Relaxed surfaces of HfC3Ca2O2Zr2 (I4/mmm)

Miller indices refer to the conventional cell with roughly a = 3.3 Å, c = 24.0 Å. A slab's termination, or an adsorbate's site, needn't be the most stable one. Unless it was free, the lattice is the bulk crystal's, which may come from another functional.

A (001) slab with Ca2O2 beyond the crystal's formula (3 C, 4 Ca, 1 Hf, 4 O and 2 Zr atoms), relaxed in r2SCAN:
14
Lattice="3.3243 0 0 0 3.3243 0 0 0 29.554" pbc="T T F"
O 0 0 7.599
Ca 1.662 1.662 7.589
Ca 0 0 9.973
O 1.662 1.662 10.018
C 0 0 12.477
Zr 1.662 1.662 12.461
Hf 0 0 14.777
C 1.662 1.662 14.777
C 0 0 17.077
Zr 1.662 1.662 17.093
O 1.662 1.662 19.536
Ca 0 0 19.581
O 0 0 21.955
Ca 1.662 1.662 21.965

A (001) slab (3 C, 2 Ca, 1 Hf, 2 O and 2 Zr atoms), relaxed in r2SCAN:
10
Lattice="3.3243 0 0 0 3.3243 0 0 0 24.6206" pbc="T T F"
Ca 0 0 7.535
O 1.662 1.662 7.654
C 0 0 10.004
Zr 1.662 1.662 9.984
Hf 0 0 12.31
C 1.662 1.662 12.31
C 0 0 14.617
Zr 1.662 1.662 14.637
O 1.662 1.662 16.966
Ca 0 0 17.085

A (001) slab with C3Ca2HfZr2 beyond the crystal's formula (12 C, 8 Ca, 4 Hf, 6 O and 8 Zr atoms), relaxed in r2SCAN:
38
Lattice="3.3243 0 0 0 6.6486 0 0 0 36.6219" pbc="T T F"
Ca 0 3.431 7.474
Ca 0 6.541 7.474
O 1.662 4.986 7.58
C 0 0.005 9.967
C 0 3.319 9.966
Zr 1.662 4.986 10.008
Zr 1.662 1.662 10.098
C 1.662 1.662 12.306
Hf 0 3.341 12.331
C 1.662 4.986 12.312
Hf 0 6.631 12.331
C 0 0.001 14.621
Zr 1.662 1.662 14.64
C 0 3.323 14.621
Zr 1.662 4.986 14.637
O 1.662 1.662 17.042
O 1.662 4.986 17.048
Ca 0 3.325 17.111
Ca 0 6.648 17.111
Ca 1.662 1.661 19.511
Ca 1.662 4.987 19.511
O 0 0 19.573
O 0 3.324 19.58
Zr 0 0 21.985
C 1.662 1.664 22.001
Zr 0 3.324 21.982
C 1.662 4.985 22.001
C 0 0 24.31
Hf 1.662 1.645 24.291
C 0 3.325 24.316
Hf 1.662 5.004 24.291
Zr 0 3.325 26.524
Zr 0 0 26.614
C 1.662 1.668 26.655
C 1.662 4.981 26.655
O 0 0.001 29.042
Ca 1.662 1.556 29.148
Ca 1.662 5.094 29.148
